Relaxed structures from a DFT study of Co on Al's site in RuAl (Pm-3m)

They can include metastable forms and reference structures, such as a clean host or a free molecule. Learned potentials proposed many of the starting structures, and made any amorphous part.

A periodic cell (Al63CoRu64, net moment 1.9 μB), relaxed in PBEsol:
128
Lattice="11.9032 0 0 0 11.9032 0 0 0 11.9032" pbc="T T T"
Ru 0.022 0.022 0.022
Ru 2.954 0.022 0.022
Ru 0.022 2.954 0.022
Ru 2.954 2.954 0.022
Ru 5.95 5.95 0.003
Ru 8.929 5.95 0.003
Ru 5.95 8.929 0.003
Ru 8.929 8.929 0.003
Co 1.488 1.488 1.488
Al 4.469 1.488 1.488
Al 7.44 1.488 1.488
Al 10.41 1.488 1.488
Al 1.488 4.469 1.488
Al 4.46 4.46 1.488
Al 7.44 4.457 1.488
Al 10.419 4.46 1.488
Al 1.488 7.44 1.488
Al 4.457 7.44 1.488
Al 7.44 7.44 1.488
Al 10.422 7.44 1.488
Al 1.488 10.41 1.488
Al 4.46 10.419 1.488
Al 7.44 10.422 1.488
Al 10.419 10.419 1.488
Ru 0.022 0.022 2.954
Ru 2.954 0.022 2.954
Ru 0.022 2.954 2.954
Ru 2.954 2.954 2.954
Ru 5.944 2.978 2.978
Ru 8.935 2.978 2.978
Ru 2.978 5.944 2.978
Ru 11.901 5.944 2.978
Ru 5.95 5.95 2.973
Ru 8.929 5.95 2.973
Ru 2.978 8.935 2.978
Ru 5.95 8.929 2.973
Ru 8.929 8.929 2.973
Ru 11.901 8.935 2.978
Ru 5.944 11.901 2.978
Ru 8.935 11.901 2.978
Al 1.488 1.488 4.469
Al 4.46 1.488 4.46
Al 7.44 1.488 4.457
Al 10.419 1.488 4.46
Al 1.488 4.46 4.46
Al 4.468 4.468 4.468
Al 7.44 4.464 4.464
Al 10.411 4.468 4.468
Al 1.488 7.44 4.457
Al 4.464 7.44 4.464
Al 7.44 7.44 4.459
Al 10.415 7.44 4.464
Al 1.488 10.419 4.46
Al 4.468 10.411 4.468
Al 7.44 10.415 4.464
Al 10.411 10.411 4.468
Ru 2.978 2.978 5.944
Ru 11.901 2.978 5.944
Ru 2.978 11.901 5.944
Ru 11.901 11.901 5.944
Ru 5.95 0.003 5.95
Ru 8.929 0.003 5.95
Ru 5.95 2.973 5.95
Ru 8.929 2.973 5.95
Ru 0.003 5.95 5.95
Ru 2.973 5.95 5.95
Ru 5.953 5.953 5.953
Ru 8.926 5.953 5.953
Ru 0.003 8.929 5.95
Ru 2.973 8.929 5.95
Ru 5.953 8.926 5.953
Ru 8.926 8.926 5.953
Al 1.488 1.488 7.44
Al 4.457 1.488 7.44
Al 7.44 1.488 7.44
Al 10.422 1.488 7.44
Al 1.488 4.457 7.44
Al 4.464 4.464 7.44
Al 7.44 4.459 7.44
Al 10.415 4.464 7.44
Al 1.488 7.44 7.44
Al 4.459 7.44 7.44
Al 7.44 7.44 7.44
Al 10.42 7.44 7.44
Al 1.488 10.422 7.44
Al 4.464 10.415 7.44
Al 7.44 10.42 7.44
Al 10.415 10.415 7.44
Ru 5.95 0.003 8.929
Ru 8.929 0.003 8.929
Ru 2.978 2.978 8.935
Ru 5.95 2.973 8.929
Ru 8.929 2.973 8.929
Ru 11.901 2.978 8.935
Ru 0.003 5.95 8.929
Ru 2.973 5.95 8.929
Ru 5.953 5.953 8.926
Ru 8.926 5.953 8.926
Ru 0.003 8.929 8.929
Ru 2.973 8.929 8.929
Ru 5.953 8.926 8.926
Ru 8.926 8.926 8.926
Ru 2.978 11.901 8.935
Ru 11.901 11.901 8.935
Al 1.488 1.488 10.41
Al 4.46 1.488 10.419
Al 7.44 1.488 10.422
Al 10.419 1.488 10.419
Al 1.488 4.46 10.419
Al 4.468 4.468 10.411
Al 7.44 4.464 10.415
Al 10.411 4.468 10.411
Al 1.488 7.44 10.422
Al 4.464 7.44 10.415
Al 7.44 7.44 10.42
Al 10.415 7.44 10.415
Al 1.488 10.419 10.419
Al 4.468 10.411 10.411
Al 7.44 10.415 10.415
Al 10.411 10.411 10.411
Ru 5.944 2.978 11.901
Ru 8.935 2.978 11.901
Ru 2.978 5.944 11.901
Ru 11.901 5.944 11.901
Ru 2.978 8.935 11.901
Ru 11.901 8.935 11.901
Ru 5.944 11.901 11.901
Ru 8.935 11.901 11.901

A periodic cell (Al63CoRu64, net moment 4.2 μB), relaxed in r2SCAN:
128
Lattice="11.9309 0 0 0 11.9309 0 0 0 11.9309" pbc="T T T"
Ru 0.018 0.018 0.018
Ru 2.965 0.018 0.018
Ru 0.018 2.965 0.018
Ru 2.965 2.965 0.018
Ru 5.965 5.965 0.003
Ru 8.949 5.965 0.003
Ru 5.965 8.949 0.003
Ru 8.949 8.949 0.003
Co 1.491 1.491 1.491
Al 4.49 1.491 1.491
Al 7.457 1.491 1.491
Al 10.423 1.491 1.491
Al 1.491 4.49 1.491
Al 4.471 4.471 1.491
Al 7.457 4.468 1.491
Al 10.442 4.471 1.491
Al 1.491 7.457 1.491
Al 4.468 7.457 1.491
Al 7.457 7.457 1.491
Al 10.446 7.457 1.491
Al 1.491 10.423 1.491
Al 4.471 10.442 1.491
Al 7.457 10.446 1.491
Al 10.442 10.442 1.491
Ru 0.018 0.018 2.965
Ru 2.965 0.018 2.965
Ru 0.018 2.965 2.965
Ru 2.965 2.965 2.965
Ru 5.961 2.986 2.986
Ru 8.952 2.986 2.986
Ru 2.986 5.961 2.986
Ru 5.965 5.965 2.98
Ru 8.949 5.965 2.98
Ru 11.927 5.961 2.986
Ru 5.965 8.949 2.98
Ru 8.949 8.949 2.98
Ru 2.986 8.952 2.986
Ru 11.927 8.952 2.986
Ru 5.961 11.927 2.986
Ru 8.952 11.927 2.986
Al 1.491 1.491 4.49
Al 4.471 1.491 4.471
Al 7.457 1.491 4.468
Al 10.442 1.491 4.471
Al 1.491 4.471 4.471
Al 4.477 4.477 4.477
Al 7.457 4.476 4.476
Al 10.436 4.477 4.477
Al 1.491 7.457 4.468
Al 4.476 7.457 4.476
Al 7.457 7.457 4.47
Al 10.438 7.457 4.476
Al 1.491 10.442 4.471
Al 4.477 10.436 4.477
Al 7.457 10.438 4.476
Al 10.436 10.436 4.477
Ru 5.965 0.003 5.965
Ru 8.949 0.003 5.965
Ru 2.986 2.986 5.961
Ru 5.965 2.98 5.965
Ru 8.949 2.98 5.965
Ru 11.927 2.986 5.961
Ru 0.003 5.965 5.965
Ru 2.98 5.965 5.965
Ru 5.967 5.967 5.967
Ru 8.947 5.967 5.967
Ru 0.003 8.949 5.965
Ru 2.98 8.949 5.965
Ru 5.967 8.947 5.967
Ru 8.947 8.947 5.967
Ru 2.986 11.927 5.961
Ru 11.927 11.927 5.961
Al 1.491 1.491 7.457
Al 4.468 1.491 7.457
Al 7.457 1.491 7.457
Al 10.446 1.491 7.457
Al 1.491 4.468 7.457
Al 4.476 4.476 7.457
Al 7.457 4.47 7.457
Al 10.438 4.476 7.457
Al 1.491 7.457 7.457
Al 4.47 7.457 7.457
Al 7.457 7.457 7.457
Al 10.444 7.457 7.457
Al 1.491 10.446 7.457
Al 4.476 10.438 7.457
Al 7.457 10.444 7.457
Al 10.438 10.438 7.457
Ru 5.965 0.003 8.949
Ru 8.949 0.003 8.949
Ru 5.965 2.98 8.949
Ru 8.949 2.98 8.949
Ru 0.003 5.965 8.949
Ru 2.98 5.965 8.949
Ru 5.967 5.967 8.947
Ru 8.947 5.967 8.947
Ru 0.003 8.949 8.949
Ru 2.98 8.949 8.949
Ru 5.967 8.947 8.947
Ru 8.947 8.947 8.947
Ru 2.986 2.986 8.952
Ru 11.927 2.986 8.952
Ru 2.986 11.927 8.952
Ru 11.927 11.927 8.952
Al 1.491 1.491 10.423
Al 4.471 1.491 10.442
Al 7.457 1.491 10.446
Al 10.442 1.491 10.442
Al 1.491 4.471 10.442
Al 4.477 4.477 10.436
Al 7.457 4.476 10.438
Al 10.436 4.477 10.436
Al 1.491 7.457 10.446
Al 4.476 7.457 10.438
Al 7.457 7.457 10.444
Al 10.438 7.457 10.438
Al 1.491 10.442 10.442
Al 4.477 10.436 10.436
Al 7.457 10.438 10.438
Al 10.436 10.436 10.436
Ru 5.961 2.986 11.927
Ru 8.952 2.986 11.927
Ru 2.986 5.961 11.927
Ru 11.927 5.961 11.927
Ru 2.986 8.952 11.927
Ru 11.927 8.952 11.927
Ru 5.961 11.927 11.927
Ru 8.952 11.927 11.927

A periodic cell (Al63CoRu64, net moment 2.8 μB), relaxed in RPBE:
128
Lattice="12.0847 0 0 0 12.0847 0 0 0 12.0847" pbc="T T T"
Ru 0.018 0.018 0.018
Ru 3.003 0.018 0.018
Ru 0.018 3.003 0.018
Ru 3.003 3.003 0.018
Ru 6.042 6.042 0.003
Ru 9.064 6.042 0.003
Ru 6.042 9.064 0.003
Ru 9.064 9.064 0.003
Co 1.511 1.511 1.511
Al 4.541 1.511 1.511
Al 7.553 1.511 1.511
Al 10.564 1.511 1.511
Al 1.511 4.541 1.511
Al 4.529 4.529 1.511
Al 7.553 4.525 1.511
Al 10.577 4.529 1.511
Al 1.511 7.553 1.511
Al 4.525 7.553 1.511
Al 7.553 7.553 1.511
Al 10.581 7.553 1.511
Al 1.511 10.564 1.511
Al 4.529 10.577 1.511
Al 7.553 10.581 1.511
Al 10.577 10.577 1.511
Ru 0.018 0.018 3.003
Ru 3.003 0.018 3.003
Ru 0.018 3.003 3.003
Ru 3.003 3.003 3.003
Ru 6.037 3.025 3.025
Ru 9.069 3.025 3.025
Ru 3.025 6.037 3.025
Ru 6.042 6.042 3.018
Ru 9.064 6.042 3.018
Ru 12.081 6.037 3.025
Ru 3.025 9.069 3.025
Ru 6.042 9.064 3.018
Ru 9.064 9.064 3.018
Ru 12.081 9.069 3.025
Ru 6.037 12.081 3.025
Ru 9.069 12.081 3.025
Al 1.511 1.511 4.541
Al 4.529 1.511 4.529
Al 7.553 1.511 4.525
Al 10.577 1.511 4.529
Al 1.511 4.529 4.529
Al 4.536 4.536 4.536
Al 7.553 4.533 4.533
Al 10.57 4.536 4.536
Al 1.511 7.553 4.525
Al 4.533 7.553 4.533
Al 7.553 7.553 4.527
Al 10.573 7.553 4.533
Al 1.511 10.577 4.529
Al 4.536 10.57 4.536
Al 7.553 10.573 4.533
Al 10.57 10.57 4.536
Ru 6.042 0.003 6.042
Ru 9.064 0.003 6.042
Ru 3.025 3.025 6.037
Ru 6.042 3.018 6.042
Ru 9.064 3.018 6.042
Ru 12.081 3.025 6.037
Ru 0.003 6.042 6.042
Ru 3.018 6.042 6.042
Ru 6.044 6.044 6.044
Ru 9.062 6.044 6.044
Ru 0.003 9.064 6.042
Ru 3.018 9.064 6.042
Ru 6.044 9.062 6.044
Ru 9.062 9.062 6.044
Ru 3.025 12.081 6.037
Ru 12.081 12.081 6.037
Al 1.511 1.511 7.553
Al 4.525 1.511 7.553
Al 7.553 1.511 7.553
Al 10.581 1.511 7.553
Al 1.511 4.525 7.553
Al 4.533 4.533 7.553
Al 7.553 4.527 7.553
Al 10.573 4.533 7.553
Al 1.511 7.553 7.553
Al 4.527 7.553 7.553
Al 7.553 7.553 7.553
Al 10.579 7.553 7.553
Al 1.511 10.581 7.553
Al 4.533 10.573 7.553
Al 7.553 10.579 7.553
Al 10.573 10.573 7.553
Ru 6.042 0.003 9.064
Ru 9.064 0.003 9.064
Ru 3.025 3.025 9.069
Ru 6.042 3.018 9.064
Ru 9.064 3.018 9.064
Ru 12.081 3.025 9.069
Ru 0.003 6.042 9.064
Ru 3.018 6.042 9.064
Ru 6.044 6.044 9.062
Ru 9.062 6.044 9.062
Ru 0.003 9.064 9.064
Ru 3.018 9.064 9.064
Ru 6.044 9.062 9.062
Ru 9.062 9.062 9.062
Ru 3.025 12.081 9.069
Ru 12.081 12.081 9.069
Al 1.511 1.511 10.564
Al 4.529 1.511 10.577
Al 7.553 1.511 10.581
Al 10.577 1.511 10.577
Al 1.511 4.529 10.577
Al 4.536 4.536 10.57
Al 7.553 4.533 10.573
Al 10.57 4.536 10.57
Al 1.511 7.553 10.581
Al 4.533 7.553 10.573
Al 7.553 7.553 10.579
Al 10.573 7.553 10.573
Al 1.511 10.577 10.577
Al 4.536 10.57 10.57
Al 7.553 10.573 10.573
Al 10.57 10.57 10.57
Ru 6.037 3.025 12.081
Ru 9.069 3.025 12.081
Ru 3.025 6.037 12.081
Ru 12.081 6.037 12.081
Ru 3.025 9.069 12.081
Ru 12.081 9.069 12.081
Ru 6.037 12.081 12.081
Ru 9.069 12.081 12.081
